Relaxed structures from a DFT study of Bi on Se's site in free-standing monolayer InSe

They can include metastable forms and reference structures, such as a clean host or a free molecule. Learned potentials proposed many of the starting structures, and made any amorphous part.

A slab (BiIn72Se71, charge +2, net moment 1 μB), relaxed in HSE06:
144
Lattice="24.2335 0 0 -12.1167 20.9868 0 0 0 21" pbc="T T F"
Se 0.07 2.349 7.441
Se 20.103 2.264 7.432
Se 12.121 2.31 7.541
Se 16.118 2.302 7.529
Se -1.976 5.819 7.544
Se 10.144 5.841 7.543
Se 18.148 5.816 7.535
Se 4.046 9.377 7.538
Se 8.105 9.372 7.542
Se 5.997 19.775 7.52
Se 10.065 19.819 7.527
Se 8.116 2.309 7.642
Se 2.046 5.833 7.599
Se 14.152 5.831 7.561
Se 6.114 5.867 7.62
Se -4.045 9.341 7.592
Se -0.004 9.291 7.615
Se 16.157 9.338 7.592
Se 12.136 9.351 7.571
Se -6.075 12.824 7.619
Se -2.036 12.796 7.604
Se 1.995 12.794 7.596
Se 6.056 12.844 7.562
Se 14.138 12.845 7.598
Se 10.11 12.855 7.571
Se -8.106 16.335 7.616
Se -4.058 16.297 7.597
Se -0.03 16.286 7.584
Se 4 16.289 7.562
Se 8.063 16.328 7.554
Se 12.114 16.341 7.579
Se -10.122 19.831 7.573
Se -6.064 19.795 7.572
Se -2.032 19.787 7.57
Se 1.977 19.786 7.558
Se 4.027 2.341 7.701
In 22.18 3.393 8.551
In 24.187 0.04 8.736
In 20.202 6.963 8.675
In 6.103 3.52 8.772
In 10.169 3.526 8.817
In 14.127 3.49 8.801
In 18.138 3.463 8.753
In 12.15 7.022 8.816
In 16.146 7.007 8.825
In 4.064 7.071 8.783
In 8.177 7.066 8.803
In 6.08 10.522 8.811
In 10.121 10.53 8.822
In 14.137 10.517 8.847
In 4.023 13.97 8.833
In 8.077 14.004 8.82
In 12.116 14.013 8.845
In -2.033 17.457 8.845
In 1.991 17.458 8.827
In 6.02 17.455 8.804
In 10.076 17.489 8.808
In -8.08 20.924 8.825
In -4.036 20.919 8.84
In 8.009 20.938 8.759
In -0.018 20.969 8.821
In 3.999 20.952 8.793
In 1.968 3.527 8.882
In 0.026 6.982 8.867
In -2.013 10.482 8.862
In 2.023 10.48 8.857
In 18.157 10.499 8.863
In -4.045 13.975 8.866
In -0.016 13.968 8.855
In 16.142 14.003 8.873
In -6.066 17.463 8.855
In 14.107 17.505 8.858
In 22.041 3.118 11.317
In 24.012 0.21 11.539
In 19.906 7.094 11.475
In 6.154 3.542 11.643
In 10.18 3.528 11.614
In 14.121 3.487 11.602
In 18.102 3.459 11.553
In 12.157 7.027 11.618
In 16.122 7.007 11.632
In 4.164 7.127 11.567
In 8.213 7.078 11.599
In 6.098 10.544 11.613
In 10.128 10.54 11.625
In 14.135 10.525 11.649
In 4.015 13.957 11.635
In 8.08 14.015 11.621
In 12.116 14.031 11.648
In 6.005 17.44 11.605
In -2.039 17.458 11.648
In 1.985 17.454 11.628
In 10.066 17.501 11.608
In -4.05 20.929 11.639
In 7.951 20.9 11.566
In -8.107 20.957 11.617
In -0.027 20.969 11.622
In 3.982 20.951 11.594
In 2 3.543 11.713
In 0.133 6.861 11.666
In -2.007 10.441 11.658
In 2.013 10.444 11.665
In 18.141 10.513 11.67
In -4.042 13.97 11.667
In -0.02 13.954 11.656
In 16.126 14.032 11.676
In -6.078 17.475 11.656
In 14.061 17.583 11.662
Se 8.138 2.326 12.811
Se 16.127 2.307 12.849
Se 20.089 2.256 12.813
Se 4.105 2.355 12.758
Se 6.162 5.891 12.779
Se 10.026 19.863 12.836
Se -10.272 20.036 12.822
Se 12.132 2.315 12.889
Se -1.521 5.114 12.94
Se 10.154 5.845 12.883
Se 14.146 5.812 12.881
Se 18.171 5.776 12.874
Se 2.252 5.91 12.866
Se -4.044 9.249 12.905
Se -0.017 9.202 12.902
Se 12.125 9.343 12.891
Se 16.143 9.318 12.912
Se 4.099 9.38 12.903
Se 8.111 9.371 12.881
Se -6.08 12.832 12.925
Se -2.033 12.766 12.916
Se 1.998 12.777 12.901
Se 6.07 12.85 12.886
Se 14.12 12.848 12.919
Se 10.099 12.86 12.89
Se -4.063 16.308 12.914
Se -0.026 16.29 12.901
Se 4.001 16.287 12.884
Se 8.055 16.346 12.873
Se -8.142 16.395 12.907
Se 12.078 16.375 12.905
Se -6.1 19.824 12.901
Se -2.036 19.799 12.9
Se 1.981 19.796 12.872
Se 5.978 19.77 12.865
Bi -0.128 2.771 13.568

A slab (BiIn72Se71, charge +1, net moment 2 μB), relaxed in HSE06:
144
Lattice="24.2335 0 0 -12.1167 20.9868 0 0 0 21" pbc="T T F"
Se -0.001 2.33 7.435
Se 4.067 2.321 7.571
Se 8.087 2.331 7.615
Se 12.117 2.333 7.625
Se 16.148 2.331 7.614
Se 20.168 2.321 7.57
Se 6.069 5.835 7.61
Se 10.101 5.83 7.626
Se 14.133 5.83 7.625
Se 18.166 5.835 7.609
Se -2.024 5.857 7.57
Se 2.025 5.859 7.571
Se -4.042 9.335 7.614
Se 0 9.348 7.593
Se 4.043 9.335 7.615
Se 8.08 9.33 7.626
Se 12.117 9.328 7.63
Se 16.154 9.33 7.625
Se -6.059 12.825 7.625
Se -2.02 12.83 7.617
Se 2.021 12.83 7.617
Se 6.06 12.825 7.625
Se 10.097 12.823 7.626
Se 14.138 12.822 7.626
Se -8.073 16.317 7.615
Se -4.035 16.32 7.617
Se 0 16.323 7.618
Se 4.035 16.32 7.616
Se 8.073 16.317 7.614
Se 12.117 16.312 7.61
Se -10.076 19.804 7.572
Se -6.04 19.81 7.593
Se -2.015 19.819 7.617
Se 2.015 19.819 7.617
Se 6.04 19.81 7.593
Se 10.076 19.803 7.571
In -0.001 0.02 8.709
In -2.002 3.487 8.704
In 2.001 3.486 8.699
In 18.162 3.503 8.85
In -0.001 7.021 8.826
In 20.183 7.004 8.85
In -8.056 20.973 8.826
In 8.056 20.974 8.826
In 12.117 -0.001 8.876
In 6.073 3.504 8.851
In 10.102 3.5 8.879
In 14.132 3.5 8.879
In 4.051 7.005 8.851
In 8.088 7.002 8.877
In 12.117 6.998 8.884
In 16.146 7.001 8.877
In -2.02 10.502 8.865
In 2.02 10.502 8.865
In 6.063 10.496 8.879
In 10.1 10.493 8.884
In 14.135 10.492 8.884
In 18.171 10.496 8.879
In -8.077 13.986 8.879
In -4.038 13.991 8.876
In 0 13.994 8.873
In 4.038 13.991 8.876
In 8.078 13.987 8.879
In 12.117 13.981 8.877
In -6.051 17.484 8.866
In -2.017 17.487 8.873
In 2.017 17.487 8.873
In 6.051 17.484 8.865
In 10.096 17.475 8.85
In 14.138 17.475 8.851
In -4.031 20.983 8.866
In 4.031 20.983 8.865
In -0.002 0.01 11.51
In 2.03 3.502 11.501
In 22.213 3.494 11.506
In 0 7.007 11.62
In -8.067 20.981 11.621
In 8.067 20.981 11.621
In 8.078 -0.002 11.665
In 12.117 -0.001 11.675
In 16.156 -0.002 11.665
In 6.07 3.512 11.653
In 10.098 3.5 11.68
In 14.137 3.499 11.679
In 18.166 3.511 11.652
In 4.057 6.998 11.653
In 8.087 7.001 11.678
In 12.117 6.997 11.684
In 16.147 7 11.677
In 20.178 6.996 11.652
In -6.06 10.492 11.68
In -2.018 10.493 11.665
In 2.018 10.493 11.665
In 6.061 10.493 11.68
In 10.099 10.493 11.684
In 14.136 10.493 11.684
In -8.079 13.991 11.68
In -4.038 13.991 11.675
In 0 13.991 11.673
In 4.038 13.991 11.675
In 8.08 13.991 11.68
In 12.117 13.982 11.678
In -6.057 17.49 11.666
In -2.019 17.489 11.673
In 2.019 17.489 11.673
In 6.057 17.49 11.665
In 10.105 17.476 11.652
In 14.129 17.475 11.653
Se 3.976 2.341 12.856
Se 8.06 2.331 12.924
Se 12.117 2.331 12.933
Se 16.175 2.331 12.923
Se 20.257 2.34 12.855
Se -1.994 5.768 12.853
Se 1.996 5.769 12.855
Se 6.052 5.825 12.923
Se 10.095 5.828 12.937
Se 14.139 5.828 12.937
Se 18.183 5.825 12.922
Se -4.028 9.311 12.923
Se 0 9.305 12.913
Se 4.029 9.311 12.924
Se 8.076 9.326 12.937
Se 12.117 9.327 12.939
Se 16.159 9.326 12.937
Se -6.057 12.826 12.933
Se -2.018 12.818 12.926
Se 2.019 12.818 12.926
Se 6.058 12.826 12.933
Se 10.098 12.829 12.937
Se 14.136 12.829 12.938
Se -8.087 16.341 12.924
Se -4.044 16.327 12.927
Se 0 16.323 12.928
Se 4.044 16.327 12.926
Se 8.087 16.34 12.923
Se 12.117 16.333 12.922
Se -6.077 19.832 12.913
Se -2.025 19.823 12.926
Se 2.026 19.823 12.926
Se 6.077 19.831 12.913
Se -10.137 19.874 12.854
Se 10.136 19.873 12.855
Bi 0.005 2.337 13.565

A slab (BiIn72Se71, charge +1), relaxed in HSE06:
144
Lattice="24.2335 0 0 -12.1167 20.9868 0 0 0 21" pbc="T T F"
Se 8.086 2.325 7.829
Se 12.118 2.324 7.817
Se 16.149 2.325 7.831
Se 6.063 5.832 7.831
Se 10.099 5.828 7.813
Se 14.136 5.828 7.813
Se 18.172 5.832 7.833
Se -4.037 9.337 7.83
Se 4.037 9.338 7.829
Se 8.078 9.329 7.813
Se 12.117 9.327 7.804
Se 16.157 9.329 7.813
Se -6.051 12.829 7.817
Se -2.017 12.824 7.839
Se 2.018 12.824 7.839
Se 6.052 12.829 7.817
Se 10.096 12.825 7.813
Se 14.139 12.825 7.813
Se -8.068 16.319 7.829
Se -4.038 16.325 7.839
Se 0.001 16.323 7.834
Se 4.04 16.326 7.84
Se 8.069 16.32 7.83
Se 12.117 16.318 7.832
Se -2.021 19.819 7.839
Se 2.022 19.82 7.84
Se 4.058 2.324 7.906
Se 20.177 2.325 7.911
Se -2.022 5.849 7.91
Se 2.022 5.849 7.908
Se 0 9.323 7.864
Se -10.081 19.808 7.907
Se -6.061 19.823 7.863
Se 6.062 19.823 7.865
Se 10.082 19.809 7.909
Se 0.001 2.332 8.06
In 8.091 0.002 9.102
In 12.117 0.001 9.088
In 16.143 0.002 9.104
In 2.086 3.535 9.14
In 6.113 3.519 9.105
In 10.111 3.502 9.073
In 14.124 3.502 9.073
In 18.122 3.519 9.108
In 22.151 3.535 9.143
In 4.085 7.032 9.105
In 8.095 7.005 9.074
In 12.117 7.001 9.064
In 16.139 7.005 9.075
In 20.15 7.031 9.107
In -2.027 10.503 9.103
In 2.028 10.503 9.103
In 6.069 10.503 9.073
In 10.102 10.491 9.064
In 14.132 10.491 9.064
In 18.166 10.503 9.073
In -4.039 13.991 9.088
In 0.001 13.995 9.093
In 4.04 13.991 9.088
In 8.075 13.978 9.073
In 12.117 13.972 9.074
In 16.159 13.978 9.073
In 10.09 17.432 9.107
In 14.145 17.432 9.106
In -6.053 17.477 9.102
In -2.015 17.487 9.093
In 2.016 17.487 9.093
In 6.054 17.477 9.104
In 12.118 20.912 9.14
In 0.001 7.028 9.153
In -8.049 20.97 9.152
In 8.05 20.97 9.154
In 8.1 0 11.902
In 12.117 0 11.888
In 16.134 0 11.905
In 6.176 3.526 11.899
In 10.128 3.505 11.873
In 14.106 3.505 11.874
In 18.057 3.526 11.902
In 0 7.033 11.947
In 8.108 7.013 11.875
In 12.117 7.004 11.864
In 16.126 7.013 11.876
In 4.122 7.083 11.9
In 20.111 7.084 11.902
In -2.03 10.513 11.904
In 2.03 10.513 11.904
In 6.08 10.516 11.873
In 10.105 10.489 11.864
In 14.129 10.489 11.864
In 18.154 10.516 11.874
In -4.039 13.991 11.888
In 0 13.999 11.892
In 4.039 13.991 11.888
In 8.069 13.962 11.873
In 12.117 13.957 11.875
In 16.165 13.961 11.873
In 10.063 17.374 11.901
In 14.171 17.373 11.9
In -6.047 17.47 11.903
In -2.013 17.485 11.891
In 2.013 17.485 11.892
In 6.047 17.47 11.904
In -8.045 20.968 11.946
In 8.045 20.968 11.948
In 2.296 3.657 11.988
In 21.937 3.658 11.993
In 12.117 20.667 11.989
Bi 0 2.332 12.955
Se 12.117 2.33 13.145
Se 10.111 5.834 13.129
Se 14.122 5.834 13.13
Se 8.089 9.337 13.129
Se 12.117 9.327 13.126
Se 16.145 9.338 13.13
Se -6.057 12.826 13.145
Se 6.057 12.826 13.145
Se 10.094 12.811 13.129
Se 14.14 12.811 13.129
Se 4.195 2.332 13.194
Se 8.143 2.329 13.164
Se 16.089 2.329 13.167
Se 20.038 2.332 13.196
Se 6.098 5.852 13.155
Se 18.135 5.853 13.157
Se -2.098 5.966 13.196
Se 2.098 5.964 13.194
Se -4.069 9.386 13.166
Se 0 9.364 13.171
Se 4.07 9.385 13.165
Se -2.019 12.839 13.151
Se 2.019 12.839 13.151
Se -8.042 16.268 13.165
Se -4.027 16.317 13.151
Se 0 16.323 13.153
Se 4.027 16.317 13.151
Se 8.043 16.268 13.166
Se 12.117 16.277 13.156
Se -10.019 19.686 13.194
Se 10.02 19.686 13.196
Se -6.027 19.803 13.17
Se -2.008 19.814 13.15
Se 2.008 19.814 13.152
Se 6.027 19.802 13.172

A slab (BiIn72Se71, net moment 1 μB), relaxed in HSE06:
144
Lattice="24.2335 0 0 -12.1167 20.9868 0 0 0 21" pbc="T T F"
Se 8.087 2.332 7.518
Se 12.121 2.329 7.514
Se 16.154 2.325 7.514
Se 20.191 2.315 7.521
Se 0.055 2.355 7.527
Se 6.076 5.839 7.508
Se 10.113 5.835 7.514
Se 14.15 5.832 7.523
Se 18.188 5.829 7.535
Se 0 9.319 7.536
Se 4.043 9.337 7.515
Se 8.09 9.337 7.512
Se 12.132 9.334 7.522
Se 16.167 9.329 7.538
Se -6.061 12.823 7.55
Se -2.028 12.817 7.538
Se 2.01 12.818 7.528
Se 6.056 12.83 7.51
Se 10.107 12.834 7.519
Se 14.144 12.831 7.537
Se -4.052 16.322 7.539
Se -0.015 16.316 7.527
Se 4.024 16.315 7.517
Se 8.069 16.322 7.51
Se 12.123 16.331 7.531
Se -6.069 19.827 7.537
Se -2.032 19.818 7.53
Se 2.005 19.814 7.518
Se 6.04 19.81 7.512
Se 10.082 19.822 7.518
Se 4.034 2.354 7.559
Se -2.004 5.816 7.56
Se 2.036 5.818 7.554
Se -4.034 9.313 7.552
Se -8.087 16.334 7.552
Se -10.107 19.841 7.564
In 4.043 0.022 8.801
In 8.071 0.007 8.786
In 12.107 0 8.774
In 24.205 0.03 8.769
In -1.997 3.457 8.751
In 6.076 3.513 8.773
In 10.105 3.502 8.767
In 14.137 3.496 8.769
In 18.172 3.489 8.77
In -4.026 6.98 8.803
In 0.025 6.992 8.8
In 4.061 7.005 8.77
In 8.093 7.004 8.765
In 12.129 7 8.772
In 16.165 6.994 8.786
In -6.051 10.489 8.802
In -2.013 10.487 8.796
In 2.023 10.487 8.784
In 6.066 10.499 8.764
In 10.108 10.5 8.77
In 14.145 10.497 8.786
In -8.078 13.999 8.801
In -4.04 13.992 8.795
In -0.006 13.986 8.784
In 4.034 13.984 8.772
In 8.077 13.991 8.765
In 12.12 13.998 8.782
In -10.105 17.506 8.802
In -6.063 17.499 8.797
In -2.029 17.488 8.785
In 2.007 17.483 8.774
In 6.046 17.479 8.767
In 10.088 17.486 8.765
In 4.025 20.98 8.769
In 8.055 20.969 8.775
In 2.045 3.516 8.889
In 4.034 0.039 11.595
In 8.067 0.01 11.586
In 12.102 -0.001 11.573
In 24.095 0.07 11.571
In 22.216 3.356 11.552
In 6.106 3.524 11.568
In 10.114 3.504 11.566
In 14.132 3.496 11.568
In 18.145 3.486 11.566
In -4.018 6.957 11.604
In 0.034 6.98 11.595
In 4.087 7.031 11.564
In 8.102 7.009 11.564
In 12.132 7.002 11.57
In 16.166 6.994 11.585
In -6.047 10.483 11.601
In -2.013 10.483 11.595
In 2.024 10.483 11.585
In 6.073 10.507 11.562
In 10.111 10.501 11.568
In 14.146 10.498 11.585
In -8.082 14.006 11.601
In -4.041 13.992 11.594
In -0.008 13.984 11.583
In 4.031 13.98 11.571
In 8.073 13.984 11.563
In 12.12 13.998 11.582
In -6.068 17.502 11.595
In -2.032 17.488 11.584
In 2.003 17.48 11.573
In 6.036 17.469 11.567
In 10.069 17.46 11.561
In 14.11 17.525 11.603
In 4.011 20.976 11.568
In 8.025 20.952 11.574
In 1.997 3.502 11.707
Se 8.11 2.343 12.833
Se 12.121 2.33 12.827
Se 16.136 2.319 12.828
Se 20.145 2.299 12.821
Se 4.125 2.359 12.845
Se -1.974 5.728 12.806
Se 10.115 5.836 12.821
Se 14.143 5.826 12.828
Se 18.178 5.808 12.839
Se 2.09 5.909 12.848
Se 6.094 5.852 12.827
Se -4.025 9.299 12.849
Se 0.003 9.317 12.845
Se 8.092 9.34 12.819
Se 12.124 9.331 12.829
Se 16.16 9.322 12.845
Se 4.066 9.355 12.831
Se -6.06 12.824 12.847
Se -2.024 12.819 12.844
Se 2.014 12.819 12.831
Se 6.059 12.83 12.825
Se 10.097 12.831 12.824
Se 14.134 12.829 12.843
Se -8.097 16.348 12.849
Se -4.049 16.325 12.844
Se -0.012 16.318 12.834
Se 4.02 16.31 12.825
Se 8.054 16.306 12.825
Se 12.098 16.331 12.837
Se -6.072 19.832 12.846
Se -2.031 19.821 12.832
Se 1.998 19.812 12.826
Se 6.013 19.795 12.83
Se 10.032 19.772 12.826
Se -10.165 19.906 12.807
Bi 0.045 2.344 13.492

A slab (BiIn72Se71, charge -1), relaxed in r2SCAN+rVV10:
144
Lattice="24.0428 0 0 -12.0214 20.8217 0 0 0 21" pbc="T T F"
Se 8.006 2.31 7.479
Se 12.021 2.31 7.466
Se 16.037 2.31 7.479
Se 6.001 5.778 7.481
Se 10.014 5.782 7.463
Se 14.028 5.782 7.463
Se 18.041 5.778 7.484
Se -4.002 9.247 7.48
Se -0.001 9.232 7.51
Se 4 9.248 7.48
Se 8.011 9.252 7.463
Se 12.021 9.253 7.456
Se 16.031 9.252 7.463
Se -6.008 12.725 7.466
Se -2.002 12.718 7.482
Se 2.002 12.718 7.483
Se 6.008 12.725 7.467
Se 10.018 12.728 7.465
Se 14.024 12.727 7.464
Se -8.017 16.202 7.481
Se -4.012 16.198 7.483
Se 0 16.194 7.48
Se 4.011 16.198 7.483
Se 8.016 16.202 7.479
Se 12.021 16.204 7.482
Se -6.03 19.675 7.508
Se -2.01 19.666 7.483
Se 2.009 19.666 7.482
Se 6.029 19.675 7.511
Se 3.968 2.323 7.563
Se 20.074 2.323 7.561
Se -1.993 5.745 7.562
Se 1.992 5.745 7.562
Se -10.045 19.692 7.561
Se 10.044 19.692 7.563
Se -0.001 2.313 7.677
In 12.021 0.001 8.749
In 10.014 3.467 8.74
In 14.028 3.467 8.74
In 8.006 6.936 8.742
In 12.021 6.939 8.732
In 16.035 6.936 8.742
In -6.007 10.408 8.741
In 6.006 10.408 8.741
In 10.016 10.411 8.732
In 14.026 10.411 8.732
In -8.014 13.884 8.741
In -4.009 13.88 8.75
In 8.013 13.885 8.741
In 12.021 13.89 8.743
In 3.993 0.007 8.825
In 8.005 0.003 8.765
In 16.036 0.003 8.766
In 20.049 0.009 8.826
In 6.002 3.467 8.773
In 18.041 3.466 8.774
In -4 6.934 8.774
In -0.001 6.923 8.825
In 4 6.934 8.773
In -2.003 10.402 8.766
In 2.002 10.401 8.766
In 0 13.878 8.755
In 4.007 13.88 8.75
In -10.021 17.36 8.774
In -6.018 17.357 8.766
In -2.006 17.352 8.754
In 2.005 17.352 8.755
In 6.018 17.356 8.767
In 10.019 17.359 8.774
In 2.007 3.473 8.971
In 22.033 3.473 8.972
In 12.021 20.815 8.969
In 12.021 0 11.534
In 10.026 3.469 11.523
In 14.016 3.469 11.524
In 8.013 6.94 11.526
In 12.021 6.942 11.515
In 16.028 6.94 11.526
In -6.015 10.418 11.524
In 6.014 10.418 11.524
In 10.019 10.409 11.516
In 14.023 10.409 11.516
In -8.01 13.873 11.524
In -4.008 13.88 11.534
In 0 13.881 11.539
In 4.007 13.88 11.535
In 8.009 13.874 11.524
In 12.021 13.882 11.527
In -2.003 17.35 11.538
In 2.002 17.35 11.539
In 4.006 0 11.61
In 8.016 0.002 11.551
In 16.025 0.002 11.552
In 20.038 0.002 11.612
In 6.034 3.469 11.553
In 18.008 3.467 11.554
In -0.001 6.937 11.611
In -4.017 6.96 11.554
In 4.017 6.961 11.553
In -2.008 10.412 11.551
In 2.007 10.412 11.551
In -10.006 17.332 11.554
In -6.012 17.347 11.551
In 6.012 17.346 11.552
In 10.004 17.331 11.554
In 0.001 0.086 11.773
In -1.931 3.427 11.777
In 1.928 3.427 11.776
Se 8.054 2.315 12.823
Se 12.021 2.314 12.806
Se 15.988 2.315 12.824
Se 6.03 5.795 12.82
Se 10.024 5.786 12.794
Se 14.017 5.787 12.795
Se 18.012 5.794 12.819
Se -4.029 9.287 12.823
Se -0.001 9.289 12.838
Se 4.028 9.287 12.823
Se 8.02 9.258 12.795
Se 12.021 9.253 12.792
Se 16.021 9.258 12.796
Se -6.012 12.723 12.807
Se -2.005 12.734 12.815
Se 2.005 12.734 12.815
Se 6.011 12.723 12.806
Se 10.017 12.716 12.795
Se 14.025 12.716 12.795
Se -7.996 16.159 12.822
Se -3.999 16.188 12.814
Se 0 16.194 12.814
Se 3.998 16.188 12.815
Se 7.996 16.158 12.825
Se 12.021 16.172 12.821
Se -5.98 19.646 12.839
Se 5.979 19.647 12.838
Se -1.994 19.661 12.814
Se 1.993 19.66 12.815
Se 4.107 2.308 12.876
Se 19.934 2.309 12.88
Se -2.05 5.872 12.879
Se 2.05 5.873 12.877
Se -9.964 19.58 12.877
Se 9.964 19.58 12.876
Bi -0.001 2.312 13.544

A slab (BiIn72Se71, charge -2, net moment 1 μB), relaxed in r2SCAN+rVV10:
144
Lattice="24.0428 0 0 -12.0214 20.8217 0 0 0 21" pbc="T T F"
Se 8.009 2.313 7.485
Se 12.026 2.313 7.47
Se 16.044 2.312 7.487
Se 6.001 5.778 7.49
Se 10.017 5.783 7.466
Se 14.033 5.783 7.467
Se 18.047 5.779 7.49
Se -3.997 9.247 7.484
Se 0.004 9.228 7.519
Se 4.005 9.247 7.485
Se 8.015 9.253 7.465
Se 12.025 9.255 7.458
Se 16.036 9.252 7.467
Se -6.005 12.727 7.47
Se -1.998 12.718 7.487
Se 2.006 12.718 7.486
Se 6.013 12.728 7.469
Se 10.022 12.731 7.468
Se 14.028 12.731 7.467
Se -8.014 16.206 7.485
Se -4.009 16.201 7.488
Se 0.004 16.196 7.484
Se 4.017 16.201 7.489
Se 8.021 16.206 7.486
Se 12.026 16.208 7.49
Se -6.03 19.68 7.519
Se -2.008 19.669 7.488
Se 2.014 19.669 7.489
Se 6.035 19.678 7.52
Se 3.971 2.324 7.569
Se 20.082 2.325 7.574
Se -1.99 5.743 7.574
Se 1.995 5.745 7.565
Se -10.045 19.696 7.572
Se 10.051 19.697 7.573
Se 0.006 2.316 7.691
In 10.02 3.47 8.745
In 14.033 3.469 8.746
In 8.01 6.938 8.745
In 12.025 6.941 8.735
In 16.04 6.937 8.749
In -6.003 10.41 8.744
In 6.012 10.411 8.743
In 10.02 10.413 8.735
In 14.03 10.413 8.735
In -8.01 13.887 8.745
In 8.018 13.888 8.746
In 12.025 13.891 8.749
In 3.994 0.01 8.837
In 8.009 0.006 8.773
In 12.025 0.003 8.755
In 16.04 0.006 8.775
In 20.053 0.009 8.836
In 6.006 3.467 8.78
In 18.046 3.469 8.782
In -3.997 6.936 8.783
In 0.004 6.922 8.836
In 4.001 6.936 8.781
In -2 10.403 8.772
In 2.007 10.403 8.771
In -4.005 13.881 8.754
In 0.004 13.88 8.759
In 4.012 13.881 8.754
In -10.016 17.362 8.782
In -6.015 17.358 8.773
In -2.002 17.354 8.76
In 2.009 17.354 8.76
In 6.022 17.357 8.775
In 10.024 17.362 8.78
In -2.003 3.473 8.985
In 2.017 3.479 8.975
In -12.018 20.818 8.983
In 12.024 0.002 11.544
In 10.03 3.472 11.531
In 14.02 3.471 11.533
In 8.018 6.942 11.533
In 12.024 6.943 11.522
In 16.033 6.941 11.536
In -6.012 10.419 11.531
In 6.02 10.419 11.53
In 10.022 10.411 11.522
In 14.026 10.411 11.522
In -8.007 13.874 11.532
In -4.004 13.882 11.543
In 0.003 13.883 11.547
In 4.011 13.881 11.543
In 8.013 13.875 11.533
In 12.025 13.883 11.537
In -2 17.352 11.548
In 2.006 17.352 11.548
In 4.006 0.002 11.626
In 8.019 0.004 11.562
In 16.03 0.004 11.564
In 20.042 0.003 11.625
In 6.038 3.47 11.563
In 18.014 3.471 11.565
In 0.002 6.936 11.626
In -4.015 6.963 11.566
In 4.02 6.961 11.564
In -2.005 10.413 11.56
In 2.01 10.413 11.56
In -10.002 17.332 11.565
In -6.009 17.348 11.562
In 6.016 17.35 11.563
In 10.01 17.333 11.563
In 0.001 0.078 11.788
In -1.935 3.432 11.79
In 1.94 3.433 11.78
Se 8.058 2.318 12.833
Se 12.025 2.317 12.815
Se 15.993 2.319 12.834
Se 6.033 5.796 12.827
Se 10.028 5.789 12.804
Se 14.021 5.789 12.804
Se 18.017 5.795 12.833
Se -4.027 9.289 12.834
Se 0.003 9.289 12.848
Se 4.033 9.288 12.829
Se 8.024 9.259 12.804
Se 12.024 9.255 12.799
Se 16.025 9.26 12.804
Se -6.009 12.724 12.815
Se -2.002 12.735 12.824
Se 2.009 12.735 12.824
Se 6.016 12.723 12.815
Se 10.021 12.717 12.804
Se 14.029 12.716 12.805
Se -7.993 16.159 12.834
Se -3.996 16.189 12.825
Se 0.003 16.195 12.823
Se 4.003 16.189 12.824
Se 8.002 16.16 12.834
Se 12.024 16.175 12.833
Se -1.991 19.663 12.825
Se 1.997 19.663 12.825
Se 4.111 2.313 12.89
Se 19.937 2.31 12.896
Se -2.049 5.875 12.894
Se 2.055 5.873 12.892
Se -9.962 19.579 12.893
Se -5.978 19.648 12.85
Se 5.984 19.649 12.853
Se 9.966 19.579 12.895
Bi 0.009 2.317 13.542
